Relaxed structures from a DFT study of F on O's site next to Ge on Si's site in SiO2 (P3221)

They can include metastable forms, forms that only their symmetry keeps from distorting, and reference structures, such as a clean host or a free molecule. Many lattices were held, and may come from another functional. Learned potentials proposed many of the starting structures, and made any amorphous part.

A supercell with the defect (1 F, 1 Ge, 95 O and 47 Si atoms, charge +1), relaxed in r2SCAN:
144
Lattice="-12.2981 4.2602 0 -2.4596 -12.7805 0 7.3788 4.2602 10.8321" pbc="T T T"
Si -6.063 -10.516 0.008
Si -8.524 -6.252 0.018
Si -3.606 -6.255 0
Si -13.451 -6.205 0.042
O -4.601 -10.283 0.645
O -2.133 -6.032 0.627
O -9.518 -1.742 0.612
O -4.614 -1.744 0.63
O -7.06 2.447 0.619
O -11.995 2.471 0.623
O -11.983 -5.975 0.668
O -7.063 -6.017 0.662
O -9.536 1.741 1.146
O -2.144 -11.008 1.196
O -9.524 -6.758 1.187
O -4.593 -6.754 1.181
O -11.961 -2.513 1.175
O -7.066 -2.499 1.157
O -2.164 -2.519 1.157
O -4.595 1.74 1.175
Si -3.615 -10.785 1.823
Si -10.989 -6.522 1.818
Si -6.056 -6.53 1.816
Si -1.135 -6.546 1.794
Si -8.529 -2.254 1.786
Si -3.624 -2.266 1.797
Si -10.996 1.974 1.797
Si -6.063 1.962 1.8
O -1.636 -7.957 2.399
O -11.525 -7.91 2.437
O -6.579 -7.923 2.447
O -4.162 -3.651 2.433
O -9.073 -3.642 2.412
O -11.521 0.588 2.431
O -6.588 0.588 2.455
O -1.688 0.614 2.461
O -3.554 -9.664 2.989
O -10.913 -5.428 3.012
O -6.003 -5.438 3.015
O -1.082 -5.445 2.981
O -8.474 -1.157 2.971
O -3.551 -1.163 2.974
O 1.371 -1.166 2.96
O -6.011 3.1 2.956
Si -7.507 -8.566 3.594
Si -2.575 -8.53 3.581
Si -5.08 -4.254 3.613
Si -0.155 -4.278 3.608
Si -10.001 -4.234 3.586
Si -7.541 -0.01 3.617
Si -2.623 -0.014 3.622
Si -10.003 4.25 3.602
O -3.465 -7.316 4.171
O -1.095 -3.127 4.235
O -8.479 1.147 4.236
O 1.359 1.139 4.24
O -8.429 -7.398 4.261
O -10.917 -3.105 4.264
O -6.025 -3.125 4.268
O -3.576 1.119 4.27
O -1.661 -9.13 4.773
O -9.027 -4.856 4.75
O -4.147 -4.854 4.803
O 0.786 -4.868 4.785
O -6.62 -0.622 4.798
O -1.688 -0.629 4.789
O -9.059 3.649 4.773
O -4.138 3.625 4.788
Si -8.655 -6.275 5.352
Si -3.518 -6.227 5.35
Si 1.327 -6.241 5.43
Si -6.078 -1.999 5.433
Si -1.154 -2.017 5.412
Si -3.625 2.233 5.437
Si -8.542 2.258 5.409
Si 1.31 2.256 5.406
F -7.118 -5.996 6.023
O -2.092 -5.982 6.042
O -7.074 2.489 6.045
O 2.787 2.475 6.036
O -9.504 -1.75 6.058
O -4.61 -1.764 6.058
O 0.305 -1.777 6.055
O -2.159 2.475 6.06
O -4.496 -6.877 6.503
O 0.345 -6.758 6.607
O -7.06 -2.521 6.61
O -2.152 -2.536 6.577
O 2.767 -2.502 6.584
O -4.626 1.76 6.617
O 0.32 1.771 6.587
O -7.053 6.048 6.609
Si -1.121 -6.513 7.231
Si -8.529 -2.275 7.238
Si -3.605 -2.273 7.217
Si 1.306 -2.268 7.227
Si -6.109 1.95 7.224
Si -1.147 1.987 7.222
Si 3.746 1.995 7.241
Ge -5.907 -6.643 7.406
O -1.681 -7.896 7.844
O -9.064 -3.677 7.839
O -6.636 0.553 7.831
O -4.257 4.695 7.787
O -4.156 -3.662 7.854
O 0.789 -3.651 7.875
O -1.657 0.603 7.87
O 3.261 0.598 7.866
O 3.817 -5.45 8.436
O -1.082 -5.407 8.407
O -3.527 -1.169 8.395
O 1.37 -1.144 8.39
O -6.103 3.031 8.439
O -1.102 3.129 8.371
O 3.811 3.114 8.397
O -6.081 -5.347 8.498
Si 2.298 -8.518 9.027
Si -0.147 -4.255 9.046
Si -7.557 -0.011 9.039
Si -2.601 -0.009 9.032
Si 2.305 0 9.033
Si -0.162 4.273 9.009
Si -5.051 -4.196 9.081
Si -5.172 4.178 9.063
O 1.379 1.174 9.643
O -6.028 5.408 9.638
O -1.128 5.441 9.603
O 1.376 -7.358 9.656
O -5.986 -3.053 9.694
O -1.086 -3.107 9.681
O 3.813 -3.103 9.653
O -3.545 1.145 9.651
O -4.12 -4.855 10.217
O 0.779 -4.867 10.221
O -6.612 -0.573 10.226
O -1.676 -0.607 10.215
O 3.237 -0.604 10.209
O -4.174 3.632 10.2
O 5.694 3.641 10.19
O 0.752 3.669 10.197
Si -3.604 2.251 10.827
Si 1.303 2.281 10.82
Si 6.212 2.256 10.829
Si -1.151 6.516 10.827
